Relaxed surfaces of MnAl12 (Im-3)

Miller indices refer to the conventional cell with roughly a = 7.4 Å. A slab's termination, or an adsorbate's site, needn't be the most stable one. Unless it was free, the lattice is the bulk crystal's, which may come from another functional.

A (310) slab (120 Al and 10 Mn atoms), relaxed in r2SCAN:
130
Lattice="7.4568 0 0 0 23.5804 0 0 0 24.9202" pbc="T T F"
Al 1.424 1.03 7.33
Al 6.033 1.03 7.33
Al 3.728 4.986 7.266
Al 2.305 12.821 7.33
Al 5.152 12.821 7.33
Al 0 16.776 7.266
Al 0 8.745 7.509
Al 3.728 20.535 7.509
Al 1.341 6.32 7.667
Al 6.116 6.32 7.667
Al 2.387 18.11 7.667
Al 5.069 18.11 7.667
Mn 3.728 2.366 7.765
Mn 0 14.156 7.765
Al 2.329 10.095 7.914
Al 5.127 10.095 7.914
Al 1.399 21.885 7.914
Al 6.058 21.885 7.914
Al 1.442 3.653 8.092
Al 6.014 3.653 8.092
Al 3.728 7.675 8.057
Al 2.286 15.443 8.092
Al 5.171 15.443 8.092
Al 0 19.465 8.057
Al 0 11.59 8.205
Al 3.728 23.38 8.205
Al 0 0.198 9.498
Al 3.728 11.989 9.498
Al 1.455 8.099 9.707
Al 6.002 8.099 9.707
Al 2.273 19.89 9.707
Al 5.184 19.89 9.707
Al 3.728 4.051 9.829
Al 0 15.842 9.829
Al 2.333 1.621 9.914
Al 5.124 1.621 9.914
Al 1.395 13.411 9.914
Al 6.061 13.411 9.914
Mn 3.728 9.413 10.121
Mn 0 21.203 10.121
Al 1.398 5.416 10.315
Al 6.059 5.416 10.315
Al 2.331 17.206 10.315
Al 5.126 17.206 10.315
Al 0 2.99 10.391
Al 3.728 14.78 10.391
Al 1.434 10.732 10.509
Al 6.022 10.732 10.509
Al 2.294 22.522 10.509
Al 5.163 22.522 10.509
Al 3.728 6.832 10.72
Al 0 18.622 10.72
Al 0 7.317 11.888
Al 3.728 19.107 11.888
Al 2.255 3.388 12.022
Al 5.202 3.388 12.022
Al 1.473 15.178 12.022
Al 5.984 15.178 12.022
Al 3.728 11.154 12.142
Al 0 22.944 12.142
Al 2.329 8.718 12.28
Al 5.128 8.718 12.28
Al 1.4 20.508 12.28
Al 6.057 20.508 12.28
Mn 0 4.716 12.46
Mn 3.728 16.506 12.46
Al 2.329 0.714 12.64
Al 5.128 0.714 12.64
Al 1.4 12.505 12.64
Al 6.057 12.505 12.64
Al 0 10.069 12.778
Al 3.728 21.859 12.778
Al 2.255 6.044 12.898
Al 5.202 6.044 12.898
Al 1.473 17.834 12.898
Al 5.984 17.834 12.898
Al 0 2.115 13.032
Al 3.728 13.905 13.032
Al 3.728 2.6 14.2
Al 0 14.39 14.2
Al 2.294 10.49 14.411
Al 5.163 10.49 14.411
Al 1.434 22.28 14.411
Al 6.022 22.28 14.411
Al 0 6.442 14.529
Al 3.728 18.233 14.529
Al 1.398 4.016 14.605
Al 6.059 4.016 14.605
Al 2.331 15.806 14.605
Al 5.126 15.806 14.605
Mn 3.728 0.02 14.799
Mn 0 11.81 14.799
Al 2.333 7.811 15.006
Al 5.124 7.811 15.006
Al 1.395 19.601 15.006
Al 6.061 19.601 15.006
Al 3.728 5.381 15.091
Al 0 17.171 15.091
Al 1.455 1.333 15.214
Al 6.002 1.333 15.214
Al 2.273 13.123 15.214
Al 5.184 13.123 15.214
Al 0 9.234 15.422
Al 3.728 21.024 15.422
Al 3.728 9.632 16.716
Al 0 21.422 16.716
Al 1.442 5.779 16.828
Al 6.014 5.779 16.828
Al 2.286 17.569 16.828
Al 5.171 17.569 16.828
Al 3.728 1.757 16.863
Al 0 13.547 16.863
Al 1.399 11.127 17.006
Al 6.058 11.127 17.006
Al 2.329 22.917 17.006
Al 5.127 22.917 17.006
Mn 3.728 7.066 17.155
Mn 0 18.857 17.155
Al 1.341 3.112 17.253
Al 6.116 3.112 17.253
Al 2.387 14.903 17.253
Al 5.069 14.903 17.253
Al 0 0.687 17.411
Al 3.728 12.477 17.411
Al 1.424 8.402 17.591
Al 6.033 8.402 17.591
Al 2.305 20.192 17.591
Al 5.152 20.192 17.591
Al 3.728 4.446 17.654
Al 0 16.236 17.654

A (111) slab (72 Al and 6 Mn atoms), relaxed in r2SCAN:
78
Lattice="10.5455 0 0 5.2727 9.1326 0 0 0 26.0538" pbc="T T F"
Al 2.538 0.264 7.179
Al 9.048 2.066 7.179
Al 4.232 6.803 7.179
Al 6.322 1.869 7.646
Al 3.73 2.723 7.646
Al 5.766 4.541 7.646
Al 9.926 4.625 7.574
Al 12.123 6.283 7.574
Al 9.588 7.357 7.574
Mn 0 0 7.728
Al 11.591 2.417 8.003
Al 6.843 7.019 8.003
Al 13.203 8.83 8.003
Al 4.317 0.62 9.266
Al 7.85 3.428 9.266
Al 3.651 5.084 9.266
Al 1.626 0.183 9.768
Al 9.574 1.317 9.768
Mn 5.273 3.044 9.832
Al 11.529 4.786 9.801
Al 8.926 5.888 9.801
Al 4.618 7.633 9.768
Al 11.181 7.592 9.801
Al 6.88 0.979 10.261
Al 2.681 2.685 10.261
Al 6.258 5.469 10.261
Al 9.558 3.672 11.45
Al 13.132 6.442 11.45
Al 8.946 8.152 11.45
Al 4.647 1.546 11.904
Al 6.883 3.252 11.904
Al 4.288 4.335 11.904
Al 11.184 1.501 11.985
Mn 10.545 6.088 11.964
Al 6.254 7.829 11.985
Al 14.199 8.935 11.985
Al 12.156 4.024 12.434
Al 7.953 5.726 12.434
Al 11.528 8.515 12.434
Al 2.593 0.362 13.62
Al 8.935 2.064 13.62
Al 4.29 6.706 13.62
Mn 0 0 14.09
Al 9.907 4.587 14.069
Al 12.165 6.286 14.069
Al 9.565 7.392 14.069
Al 6.257 1.753 14.15
Al 3.662 2.837 14.15
Al 5.898 4.542 14.15
Al 11.533 2.417 14.604
Al 6.872 7.069 14.604
Al 13.232 8.779 14.604
Al 4.288 0.62 15.793
Al 7.865 3.403 15.793
Al 3.666 5.11 15.793
Mn 5.273 3.044 16.222
Al 1.62 0.201 16.253
Al 9.562 1.302 16.253
Al 11.517 4.771 16.286
Al 8.919 5.906 16.286
Al 4.637 7.629 16.253
Al 11.2 7.588 16.286
Al 6.894 1.004 16.789
Al 2.695 2.66 16.789
Al 6.229 5.468 16.789
Al 9.5 3.672 18.051
Al 13.161 6.391 18.051
Al 8.975 8.202 18.051
Mn 10.545 6.088 18.326
Al 4.78 1.547 18.408
Al 6.816 3.366 18.408
Al 4.223 4.22 18.408
Al 11.165 1.463 18.48
Al 6.23 7.864 18.48
Al 14.241 8.938 18.48
Al 12.043 4.023 18.875
Al 8.008 5.825 18.875
Al 11.586 8.418 18.875

A (100) slab (48 Al and 4 Mn atoms), relaxed in r2SCAN:
52
Lattice="7.4568 0 0 0 7.4568 0 0 0 28.3855" pbc="T T F"
Al 2.415 3.728 7.314
Al 5.042 3.728 7.314
Al 0 2.329 7.363
Al 0 5.128 7.363
Mn 0 0 8.649
Al 2.269 1.347 8.552
Al 5.187 1.347 8.552
Al 2.269 6.11 8.552
Al 5.187 6.11 8.552
Al 0 2.245 10.068
Al 2.32 3.728 10.07
Al 5.137 3.728 10.07
Al 0 5.211 10.068
Al 1.39 0 10.909
Al 6.067 0 10.909
Al 3.728 1.454 10.922
Al 3.728 6.002 10.922
Al 1.467 2.341 12.341
Al 5.99 2.341 12.341
Mn 3.728 3.728 12.308
Al 1.467 5.116 12.341
Al 5.99 5.116 12.341
Al 3.728 1.444 13.709
Al 3.728 6.013 13.709
Al 1.389 0 13.791
Al 6.068 0 13.791
Al 2.339 3.728 14.595
Al 5.118 3.728 14.595
Al 0 2.284 14.676
Al 0 5.173 14.676
Al 2.262 1.387 16.044
Al 5.195 1.387 16.044
Al 2.262 6.069 16.044
Al 5.195 6.069 16.044
Mn 0 0 16.078
Al 0 2.274 17.464
Al 2.338 3.728 17.477
Al 5.118 3.728 17.477
Al 0 5.183 17.464
Al 1.408 0 18.316
Al 6.048 0 18.316
Al 3.728 1.483 18.317
Al 3.728 5.974 18.317
Mn 3.728 3.728 19.737
Al 1.459 2.381 19.834
Al 5.998 2.381 19.834
Al 1.459 5.075 19.834
Al 5.998 5.075 19.834
Al 3.728 1.4 21.022
Al 3.728 6.057 21.022
Al 1.313 0 21.072
Al 6.144 0 21.072

A (211) slab (96 Al and 8 Mn atoms), relaxed in r2SCAN:
104
Lattice="10.5455 0 0 0 12.9155 0 0 0 26.4018" pbc="T T F"
Al 0.581 6.385 7.308
Al 0.581 12.842 7.308
Al 9.507 2.285 7.456
Al 9.507 8.742 7.456
Al 6.794 1.778 7.654
Al 6.794 8.236 7.654
Al 4.346 2.764 8.028
Al 4.346 9.222 8.028
Al 1.596 2.209 8.298
Al 2.516 4.759 8.264
Al 1.596 8.667 8.298
Al 2.516 11.216 8.264
Mn 10.536 4.3 8.724
Mn 10.536 10.757 8.724
Al 8.934 6.392 8.794
Al 8.934 12.85 8.794
Al 7.929 3.874 8.961
Al 7.929 10.331 8.961
Al 6.289 6.072 9.247
Al 6.289 12.53 9.247
Al 3.647 0.542 9.529
Al 3.647 7 9.529
Al 0.976 6.425 9.986
Al 0.976 12.882 9.986
Al 5.892 2.161 10.199
Al 9.91 2.2 10.151
Al 5.892 8.619 10.199
Al 9.91 8.657 10.151
Al 4.308 4.405 10.347
Al 4.308 10.862 10.347
Al 1.621 3.77 10.703
Al 1.621 10.228 10.703
Al 9.562 4.822 11.091
Al 9.562 11.28 11.091
Al 7.876 0.522 11.318
Al 7.876 6.98 11.318
Al 6.881 4.378 11.451
Al 6.881 10.835 11.451
Mn 5.273 0.024 11.68
Mn 5.273 6.481 11.68
Al 3.663 2.119 11.883
Al 3.663 8.577 11.883
Al 2.7 5.964 12.006
Al 2.7 12.422 12.006
Al 0.982 1.628 12.302
Al 0.982 8.086 12.302
Al 8.93 2.671 12.676
Al 8.93 9.128 12.676
Al 6.259 2.14 12.949
Al 6.259 8.597 12.949
Al 4.636 4.35 13.149
Al 4.636 10.808 13.149
Al 0.637 4.26 13.253
Al 0.637 10.718 13.253
Al 9.559 0.013 13.453
Al 9.559 6.471 13.453
Al 6.889 5.94 13.726
Al 6.889 12.397 13.726
Al 4.291 0.524 14.1
Al 4.291 6.982 14.1
Al 2.573 2.646 14.396
Al 2.573 9.104 14.396
Al 1.61 0.033 14.519
Al 1.61 6.491 14.519
Mn -0.001 2.129 14.722
Mn -0.001 8.587 14.722
Al 8.937 4.233 14.951
Al 8.937 10.69 14.951
Al 7.942 1.631 15.084
Al 7.942 8.088 15.084
Al 6.256 3.788 15.311
Al 6.256 10.246 15.311
Al 3.652 4.84 15.699
Al 3.652 11.298 15.699
Al 0.964 4.206 16.055
Al 0.964 10.663 16.055
Al 9.926 6.45 16.203
Al 9.926 12.907 16.203
Al 5.909 6.411 16.251
Al 5.909 12.868 16.251
Al 4.297 2.186 16.416
Al 4.297 8.643 16.416
Al 1.626 1.61 16.873
Al 1.626 8.068 16.873
Al 9.53 2.538 17.155
Al 9.53 8.996 17.155
Al 7.889 4.737 17.441
Al 7.889 11.194 17.441
Al 6.885 2.218 17.607
Al 6.885 8.676 17.607
Mn 5.282 4.311 17.678
Mn 5.282 10.768 17.678
Al 2.757 3.852 18.138
Al 3.677 6.402 18.103
Al 2.757 10.309 18.138
Al 3.677 12.859 18.103
Al 0.927 5.847 18.374
Al 0.927 12.304 18.374
Al 9.024 0.374 18.748
Al 9.024 6.832 18.748
Al 6.311 6.326 18.946
Al 6.311 12.783 18.946
Al 4.692 2.226 19.094
Al 4.692 8.683 19.094

A (110) slab (48 Al and 4 Mn atoms, net moment 1.4 μB), relaxed in r2SCAN with the first 22 atoms held:
52
Lattice="7.4568 0 0 0 10.5455 0 0 0 24.8255" pbc="T T F"
Al 3.728 2.589 10.443
Al 0 7.861 10.443
Al 1.46 0.985 10.809
Al 5.997 0.985 10.809
Al 2.268 6.258 10.809
Al 5.189 6.258 10.809
Al 1.393 3.669 11.428
Al 6.064 3.669 11.428
Al 2.336 8.942 11.428
Al 5.121 8.942 11.428
Al 3.728 0.619 12.413
Al 0 5.892 12.413
Al 3.728 4.654 12.508
Al 0 9.926 12.508
Al 1.393 1.604 13.493
Al 6.064 1.604 13.493
Al 2.336 6.877 13.493
Al 5.121 6.877 13.493
Al 1.46 4.288 14.112
Al 5.997 4.288 14.112
Al 2.268 9.561 14.112
Al 5.189 9.561 14.112
Al 0 4.752 7.125
Al 3.728 10.066 7.19
Al 3.728 5.998 7.504
Al 1.35 6.873 8.215
Al 6.107 6.873 8.215
Al 2.352 1.57 8.254
Al 5.105 1.57 8.254
Al 1.439 9.592 8.73
Al 6.018 9.592 8.73
Al 2.194 4.246 8.789
Al 5.263 4.246 8.789
Al 0 2.709 9.125
Al 3.728 8.085 9.173
Mn 0 5.272 9.927
Mn 3.728 0.001 9.962
Al 3.728 2.669 14.459
Al 0 7.932 14.46
Mn 0 10.541 14.965
Mn 3.728 5.279 15.071
Al 0 2.531 15.797
Al 3.728 7.814 15.779
Al 2.264 0.989 16.186
Al 5.193 0.989 16.186
Al 1.46 6.258 16.156
Al 5.997 6.258 16.156
Al 2.339 3.722 16.643
Al 5.118 3.722 16.643
Al 1.393 8.982 16.663
Al 6.064 8.982 16.663
Al 0 0.461 17.699

A (321) slab (144 Al and 12 Mn atoms), relaxed in r2SCAN with the first 60 atoms held:
156
Lattice="12.9155 0 0 -4.3052 16.1085 0 0 0 26.0992" pbc="T T F"
Al 4.811 2.336 10.988
Al 11.268 2.336 10.988
Al -0.505 15.835 11.126
Al 5.952 15.835 11.126
Al -0.039 13.121 11.228
Al 6.419 13.121 11.228
Al -2.658 14.116 11.186
Al 3.8 14.116 11.186
Mn -2.153 11.506 11.324
Mn 4.305 11.506 11.324
Al 2.192 9.891 11.419
Al 8.649 9.891 11.419
Al 2.658 7.178 11.522
Al 9.116 7.178 11.522
Al -1.647 8.896 11.462
Al 4.811 8.896 11.462
Al 1.647 4.568 11.66
Al 8.105 4.568 11.66
Al 2.192 1.875 11.87
Al 8.649 1.875 11.87
Al -0.039 0.26 11.966
Al 6.419 0.26 11.966
Al 2.192 12.396 12.674
Al 8.649 12.396 12.674
Al -0.039 10.782 12.77
Al 6.419 10.782 12.77
Al 0.505 8.089 12.98
Al 6.963 8.089 12.98
Al -0.505 5.479 13.119
Al 5.952 5.479 13.119
Al -0.039 2.765 13.221
Al 6.419 2.765 13.221
Al 3.8 3.76 13.178
Al 10.257 3.76 13.178
Mn 4.305 1.151 13.317
Mn 10.763 1.151 13.317
Al -2.114 15.644 13.412
Al 4.344 15.644 13.412
Al -1.647 12.931 13.515
Al 4.811 12.931 13.515
Al 0.505 14.649 13.455
Al 6.963 14.649 13.455
Al -2.658 10.321 13.653
Al 3.8 10.321 13.653
Al 4.344 7.628 13.863
Al 10.802 7.628 13.863
Al 2.114 6.013 13.959
Al 8.571 6.013 13.959
Al 2.192 2.041 14.667
Al 8.649 2.041 14.667
Al -0.039 0.426 14.763
Al 6.419 0.426 14.763
Al 2.658 13.842 14.973
Al 9.116 13.842 14.973
Al 1.647 11.232 15.112
Al 8.105 11.232 15.112
Al 2.114 8.519 15.214
Al 8.571 8.519 15.214
Al -0.505 9.513 15.171
Al 5.952 9.513 15.171
Al 1.673 4.399 7.24
Al 8.131 4.399 7.24
Al 1.9 1.675 7.297
Al 8.357 1.675 7.297
Al -0.611 2.67 7.3
Al 5.847 2.67 7.3
Mn 6.353 0.036 7.425
Mn 12.811 0.036 7.425
Al 2.609 13.562 7.488
Al 9.066 13.562 7.488
Al 0.659 11.664 7.592
Al 7.117 11.664 7.592
Al 0.087 14.397 7.6
Al 6.544 14.397 7.6
Al -0.401 9.242 7.657
Al 6.057 9.242 7.657
Al 4.297 4.907 7.916
Al 10.755 4.907 7.916
Al 0.138 6.578 7.873
Al 6.595 6.578 7.873
Al 4.235 0.893 8.628
Al 10.693 0.893 8.628
Al -2.227 15.387 8.678
Al 4.23 15.387 8.678
Al -1.62 12.677 8.91
Al 4.838 12.677 8.91
Al 1.726 8.391 9.131
Al 8.184 8.391 9.131
Al -2.572 10.052 9.107
Al 3.885 10.052 9.107
Al 4.261 7.341 9.153
Al 10.719 7.341 9.153
Mn 2.182 5.76 9.367
Mn 8.639 5.76 9.367
Al 2.692 3.153 9.471
Al 9.15 3.153 9.471
Al 0.051 4.171 9.478
Al 6.509 4.171 9.478
Al 0.5 1.442 9.617
Al 6.958 1.442 9.617
Al 1.646 14.911 9.751
Al 8.104 14.911 9.751
Al 2.23 12.205 9.858
Al 8.688 12.205 9.858
Al -0.007 10.602 9.999
Al 6.451 10.602 9.999
Al 0.049 6.689 10.662
Al 6.507 6.689 10.662
Al 4.288 5.042 10.78
Al 10.746 5.042 10.78
Mn 0.004 6.908 15.258
Mn 6.462 6.908 15.258
Al 0.531 4.285 15.398
Al 6.989 4.285 15.398
Al 4.375 5.279 15.425
Al 10.833 5.279 15.425
Al 4.765 2.561 15.473
Al 11.222 2.561 15.473
Al -0.524 16.062 15.637
Al 5.934 16.062 15.637
Al 0.012 13.394 15.81
Al 6.47 13.394 15.81
Al -2.209 11.751 15.975
Al 4.248 11.751 15.975
Al 2.137 6.145 16.735
Al 8.594 6.145 16.735
Al 4.336 7.716 16.684
Al 10.793 7.716 16.684
Al 2.626 3.456 17.015
Al 9.084 3.456 17.015
Al 1.605 0.953 17.166
Al 8.063 0.953 17.166
Mn 2.137 12.679 17.226
Mn 8.595 12.679 17.226
Al 1.674 15.268 17.25
Al 8.132 15.268 17.25
Al -2.238 14.328 17.326
Al 4.219 14.328 17.326
Al 0.119 11.132 17.428
Al 6.577 11.132 17.428
Al 0.522 8.275 17.512
Al 6.98 8.275 17.512
Al 2.576 10.06 17.5
Al 9.033 10.06 17.5
Al -0.373 5.679 17.624
Al 6.084 5.679 17.624
Al -0.211 3.03 17.712
Al 6.246 3.03 17.712
Al 4.27 1.274 17.915
Al 10.728 1.274 17.915
Al 0.068 13.545 18.534
Al 6.526 13.545 18.534
Al -1.573 9.466 18.61
Al 4.885 9.466 18.61
Al -2.317 12.005 18.7
Al 4.141 12.005 18.7
